Relaxed structures: Fddd RuAl2(001) on F-43m InP(111)B

3 cells of RuAl2(001) on 4 of InP(111)B, with [310] along [10-1]; the film is strained by +4.5% and +2.3% in the plane and −1.3% along its normal. The learned potential PET-MAD placed the film on the substrate, for up to three pairs of terminations. DFT then relaxed up to 6 Å on each side of the interface, with the rest of the substrate held and the rest of the film rigid, and the same atoms of each slab alone.

The interface (66 Al, 28 In, 28 P and 33 Ru atoms), relaxed in r2SCAN+rVV10:
155
Lattice="8.3241 0 0 -4.162 7.2089 0 0 0 60.48" pbc="T T F"
P -2.079 6.01 7.034
In -2.077 3.839 8.602
In -3.952 7.098 8.608
In -0.203 7.091 8.609
P 6.247 1.202 9.191
In 2.088 3.614 9.493
P 2.087 1.191 9.783
P -0.014 4.817 9.782
P 4.189 4.822 9.783
In 6.242 1.203 11.972
In 2.081 1.203 12.308
In 0.002 4.806 12.308
In 4.161 4.806 12.309
P 0 2.403 13.068
P 4.162 2.403 13.068
P -2.081 6.007 13.068
P 2.081 6.007 13.068
In 0 2.403 15.617
In 4.162 2.403 15.617
In -2.081 6.007 15.617
In 2.081 6.007 15.617
P 0 0 16.466
P 4.162 0 16.466
P -2.081 3.604 16.466
P 2.081 3.604 16.466
In 0 0 19.015
In 4.162 0 19.015
In -2.081 3.604 19.015
In 2.081 3.604 19.015
P 2.081 1.202 19.865
P 6.243 1.202 19.865
P 0 4.806 19.865
P 4.162 4.806 19.865
In 2.081 1.202 22.413
In 6.243 1.202 22.413
In 0 4.806 22.413
In 4.162 4.806 22.413
P 0 2.403 23.263
P 4.162 2.403 23.263
P -2.081 6.007 23.263
P 2.081 6.007 23.263
In 0.014 2.486 25.79
In -2.003 5.969 25.793
In 2.031 5.989 25.794
In 4.193 2.408 25.901
P 0.018 0.011 26.314
P -2.03 3.625 26.775
P 2.089 3.628 26.771
P 0.005 7.189 26.76
In 8.099 0.145 28.755
In 2.055 3.731 29.346
In -1.557 3.83 29.348
In -0.171 6.726 29.313
P 6.028 1.274 29.714
P 1.895 1.059 29.866
P 4.274 5.08 29.871
Al 0.149 4.718 31.704
Al -4 7.007 31.739
Al 4.263 2.255 31.828
Ru -1.336 2.363 31.8
Al 1.389 2.361 31.81
Ru 2.811 4.663 31.825
Al -2.623 4.766 31.838
Al 1.493 7.138 31.767
Ru -1.276 7.146 31.852
Al -0.584 1.115 33.909
Ru 0.751 3.504 33.945
Al 2.156 1.05 33.977
Ru 4.947 1.081 33.971
Al 6.276 3.419 33.974
Al 3.561 3.552 33.967
Ru -3.394 5.897 33.97
Al -0.594 5.902 33.954
Al 2.134 5.876 33.957
Al 6.32 1.044 36.109
Ru 0.768 1.087 36.11
Al 3.587 1.131 36.129
Al 2.121 3.436 36.117
Al -0.594 3.538 36.121
Ru 4.928 3.49 36.122
Al -2.027 5.857 36.12
Ru 0.768 5.887 36.118
Al 3.566 5.924 36.125
Al 0.048 2.238 38.279
Ru 2.849 2.286 38.277
Al 5.655 2.333 38.276
Al 4.21 4.641 38.279
Ru -1.313 4.689 38.277
Al 1.493 4.736 38.276
Al 0.048 7.044 38.279
Al -2.669 7.139 38.276
Ru 2.849 7.092 38.277
Al 4.209 2.24 40.441
Ru -1.312 2.286 40.442
Al 1.493 2.333 40.444
Al 0.047 4.643 40.441
Al -2.669 4.736 40.444
Ru 2.85 4.689 40.442
Al 4.209 7.046 40.441
Ru -1.312 7.092 40.442
Al 1.493 7.139 40.444
Al 2.129 1.036 42.608
Al -0.588 1.132 42.605
Ru 4.93 1.085 42.606
Al 6.291 3.439 42.608
Ru 0.768 3.488 42.606
Al 3.574 3.535 42.605
Al 2.129 5.842 42.608
Ru -3.394 5.891 42.606
Al -0.588 5.938 42.605
Al 6.29 1.039 44.77
Ru 0.769 1.084 44.771
Al 3.574 1.131 44.773
Al 2.128 3.442 44.77
Al -0.588 3.534 44.773
Ru 4.931 3.487 44.771
Al -2.034 5.845 44.77
Ru 0.769 5.89 44.771
Al 3.574 5.937 44.773
Al 0.048 2.238 46.937
Ru 2.849 2.286 46.935
Al 5.655 2.333 46.934
Al 4.21 4.641 46.937
Ru -1.313 4.689 46.935
Al 1.493 4.736 46.934
Al 0.048 7.044 46.937
Al -2.669 7.139 46.934
Ru 2.849 7.092 46.935
Al 4.21 2.245 49.095
Ru -1.315 2.287 49.075
Al 1.493 2.333 49.096
Al 0.048 4.648 49.095
Al -2.669 4.736 49.096
Ru 2.847 4.69 49.075
Ru -1.315 7.093 49.075
Al 1.493 7.139 49.096
Al 4.21 7.051 49.095
Ru 4.926 1.083 51.199
Ru 0.764 3.486 51.199
Ru -3.397 5.888 51.199
Al 2.135 1.037 51.272
Al -0.605 1.127 51.27
Al 6.297 3.44 51.272
Al 3.557 3.53 51.27
Al 2.135 5.843 51.272
Al -0.605 5.933 51.27
Ru 0.764 1.084 53.306
Ru 4.926 3.487 53.306
Ru 0.764 5.89 53.306
Al 3.586 1.086 53.477
Al 6.266 1.081 53.479
Al -0.576 3.489 53.477
Al 2.104 3.484 53.479
Al -2.058 5.887 53.479
Al 3.586 5.892 53.477

The strained slab of Fddd RuAl2(001) alone (66 Al and 33 Ru atoms), relaxed in r2SCAN+rVV10:
99
Lattice="8.3241 0 0 -4.162 7.2089 0 0 0 35.84" pbc="T T F"
Al 1.452 2.327 7.067
Al 4.27 2.262 7.066
Al -2.71 4.73 7.067
Al 0.108 4.665 7.066
Al -4.054 7.068 7.066
Al 1.452 7.133 7.067
Ru -1.299 2.296 7.183
Ru 2.863 4.699 7.183
Ru -1.299 7.101 7.183
Al -0.579 1.129 9.265
Al 2.147 1.061 9.265
Ru 4.945 1.095 9.284
Ru 0.783 3.498 9.284
Al 3.582 3.532 9.265
Al 6.309 3.464 9.265
Ru -3.38 5.901 9.284
Al -0.58 5.935 9.265
Al 2.147 5.867 9.265
Al 6.306 1.05 11.431
Ru 0.783 1.095 11.432
Al 3.586 1.14 11.433
Al -0.576 3.543 11.433
Al 2.144 3.453 11.431
Ru 4.946 3.498 11.432
Al -2.018 5.856 11.431
Ru 0.783 5.901 11.432
Al 3.586 5.946 11.433
Al 0.063 2.249 13.592
Ru 2.864 2.298 13.59
Al 5.67 2.345 13.589
Ru -1.298 4.701 13.59
Al 1.508 4.748 13.589
Al 4.225 4.652 13.592
Al 0.063 7.055 13.592
Ru 2.865 7.104 13.59
Al -2.654 7.151 13.589
Ru -1.297 2.297 15.756
Al 1.509 2.345 15.757
Al 4.225 2.252 15.754
Al -2.653 4.747 15.757
Al 0.063 4.655 15.754
Ru 2.865 4.7 15.756
Ru -1.297 7.103 15.756
Al 4.225 7.058 15.754
Al 1.509 7.151 15.757
Al 2.144 1.048 17.921
Al -0.573 1.143 17.918
Ru 4.945 1.096 17.919
Ru 0.783 3.499 17.919
Al 3.589 3.546 17.918
Al 6.306 3.451 17.921
Ru -3.379 5.902 17.919
Al -0.573 5.949 17.918
Al 2.144 5.854 17.921
Ru 0.784 1.096 20.085
Al 3.59 1.143 20.086
Al 6.306 1.05 20.083
Al -0.572 3.546 20.086
Al 2.144 3.453 20.083
Ru 4.946 3.499 20.085
Al -2.018 5.856 20.083
Ru 0.784 5.902 20.085
Al 3.59 5.949 20.086
Ru 2.864 2.298 22.248
Al 5.67 2.345 22.247
Ru -1.298 4.701 22.248
Al 1.508 4.748 22.247
Ru 2.865 7.104 22.248
Al -2.654 7.151 22.247
Al 0.063 2.249 22.25
Al 4.225 4.652 22.25
Al 0.063 7.055 22.25
Ru -1.299 2.299 24.389
Al 1.509 2.344 24.41
Al 4.225 2.256 24.408
Al -2.653 4.747 24.41
Al 0.063 4.659 24.408
Ru 2.863 4.702 24.389
Ru -1.299 7.105 24.389
Al 4.225 7.062 24.408
Al 1.509 7.15 24.41
Ru 4.942 1.094 26.512
Ru 0.78 3.497 26.512
Ru -3.382 5.9 26.512
Al 2.151 1.049 26.585
Al -0.589 1.139 26.583
Al 3.573 3.542 26.583
Al 6.313 3.452 26.585
Al -0.589 5.944 26.583
Al 2.151 5.855 26.585
Ru 0.78 1.096 28.62
Ru 4.942 3.498 28.62
Ru 0.78 5.902 28.62
Al 3.602 1.098 28.791
Al 6.281 1.092 28.792
Al -0.56 3.501 28.791
Al 2.119 3.495 28.792
Al -2.043 5.898 28.792
Al 3.602 5.904 28.791

The interface (66 Al, 28 In, 28 P and 33 Ru atoms), relaxed in r2SCAN+rVV10:
155
Lattice="8.3241 0 0 -4.162 7.2089 0 0 0 60.48" pbc="T T F"
In 4.173 2.575 7.663
In -2.222 5.916 7.662
In 2.248 5.921 7.662
P 0.015 0.289 7.779
P -1.818 3.456 7.778
P 1.844 3.461 7.775
P 0.013 7.205 7.847
In 0.009 0.018 10.367
In -2.058 3.595 10.367
In 2.071 3.595 10.364
In 0.01 7.208 10.457
P 4.169 4.805 11.236
P 2.083 1.206 11.255
P 6.259 1.204 11.255
P 0.007 4.796 11.255
In 2.081 1.202 13.795
In 6.243 1.202 13.795
In 0 4.806 13.795
In 4.162 4.806 13.795
P 0 2.403 14.645
P 4.162 2.403 14.645
P -2.081 6.007 14.645
P 2.081 6.007 14.645
In 0 2.403 17.194
In 4.162 2.403 17.194
In -2.081 6.007 17.194
In 2.081 6.007 17.194
P 0 0 18.043
P 4.162 0 18.043
P -2.081 3.604 18.043
P 2.081 3.604 18.043
In 0 0 20.592
In 4.162 0 20.592
In -2.081 3.604 20.592
In 2.081 3.604 20.592
P 2.081 1.202 21.441
P 6.243 1.202 21.441
P 0 4.806 21.441
P 4.162 4.806 21.441
In 2.081 1.202 23.99
In 6.243 1.202 23.99
In 0 4.806 23.99
In 4.162 4.806 23.99
P -0.066 2.4 24.83
P 4.213 2.37 24.836
P 2.071 6.04 24.797
P -2.057 6.018 24.938
P 2.076 3.582 27.011
In 4.45 2.361 27.4
In -0.416 2.498 27.369
In 2.1 6.083 27.386
In -1.978 6.141 27.544
P -0.029 0.066 28.3
P -2.217 3.851 28.757
P 0.235 7.195 28.816
In 1.951 2.447 29.127
Al 4.106 6.894 30.744
Ru 5.567 4.213 31.078
Al 2.886 4.415 31.15
Ru 1.137 6.798 31.076
Al 6.947 1.942 31.159
Al 4.066 1.969 31.184
Al 0.025 4.376 31.165
Al -1.51 6.696 31.162
Ru 1.306 1.913 31.421
Al 4.71 5.564 33.194
Al 4.755 0.677 33.315
Ru 7.518 0.678 33.311
Ru 3.417 3.177 33.344
Al 6.15 3.177 33.328
Ru -0.789 5.518 33.324
Al 1.986 5.573 33.307
Al 2.04 0.726 33.405
Al 0.55 3.104 33.402
Al 0.544 0.672 35.497
Ru 3.391 0.717 35.498
Al 6.166 0.746 35.482
Ru -0.801 3.12 35.497
Al 4.749 3.079 35.499
Al 2.044 3.181 35.504
Al 0.563 5.475 35.489
Ru 3.38 5.53 35.481
Al -2.194 5.56 35.456
Ru 5.456 1.923 37.648
Al -0.062 1.97 37.647
Ru 1.294 4.326 37.648
Al 4.1 4.373 37.647
Ru -2.868 6.729 37.648
Al -0.062 6.776 37.647
Al 2.655 1.875 37.65
Al -1.507 4.278 37.65
Al 2.655 6.681 37.65
Ru 1.295 1.923 39.813
Al 6.817 1.877 39.812
Al 4.101 1.97 39.815
Al 2.655 4.28 39.812
Ru 5.457 4.326 39.813
Al -0.061 4.373 39.815
Al -1.507 6.683 39.812
Ru 1.295 6.729 39.813
Al 4.101 6.776 39.815
Al 4.736 0.673 41.979
Ru 7.537 0.722 41.977
Al 2.019 0.769 41.976
Al 0.574 3.076 41.979
Ru 3.375 3.125 41.977
Al 6.181 3.172 41.976
Ru -0.787 5.528 41.977
Al 4.736 5.479 41.979
Al 2.019 5.574 41.976
Al 0.574 0.676 44.141
Ru 3.376 0.721 44.142
Al 6.182 0.768 44.144
Ru -0.786 3.124 44.142
Al 4.736 3.079 44.141
Al 2.02 3.171 44.144
Al 0.574 5.481 44.141
Ru 3.376 5.527 44.142
Al -2.142 5.574 44.144
Al 2.655 1.875 46.308
Ru 5.456 1.923 46.306
Al -0.062 1.97 46.305
Al -1.507 4.278 46.308
Ru 1.294 4.326 46.306
Al 4.1 4.373 46.305
Ru -2.868 6.729 46.306
Al 2.655 6.681 46.308
Al -0.062 6.776 46.305
Ru 1.293 1.924 48.446
Ru 5.455 4.327 48.446
Ru 1.293 6.73 48.446
Al 6.817 1.882 48.466
Al 4.101 1.97 48.468
Al 2.655 4.285 48.466
Al -0.061 4.373 48.468
Al -1.507 6.688 48.466
Al 4.101 6.776 48.468
Al 4.743 0.674 50.643
Ru 7.534 0.719 50.57
Al 2.003 0.764 50.641
Al 0.581 3.077 50.643
Ru 3.372 3.122 50.57
Al 6.165 3.167 50.641
Ru -0.79 5.525 50.57
Al 4.743 5.48 50.643
Al 2.003 5.57 50.641
Ru 3.372 0.721 52.678
Ru -0.79 3.124 52.678
Ru 3.372 5.527 52.678
Al 6.193 0.723 52.849
Al 2.031 3.126 52.849
Al -2.131 5.529 52.849
Al 0.549 0.718 52.85
Al 4.711 3.121 52.85
Al 0.549 5.524 52.85
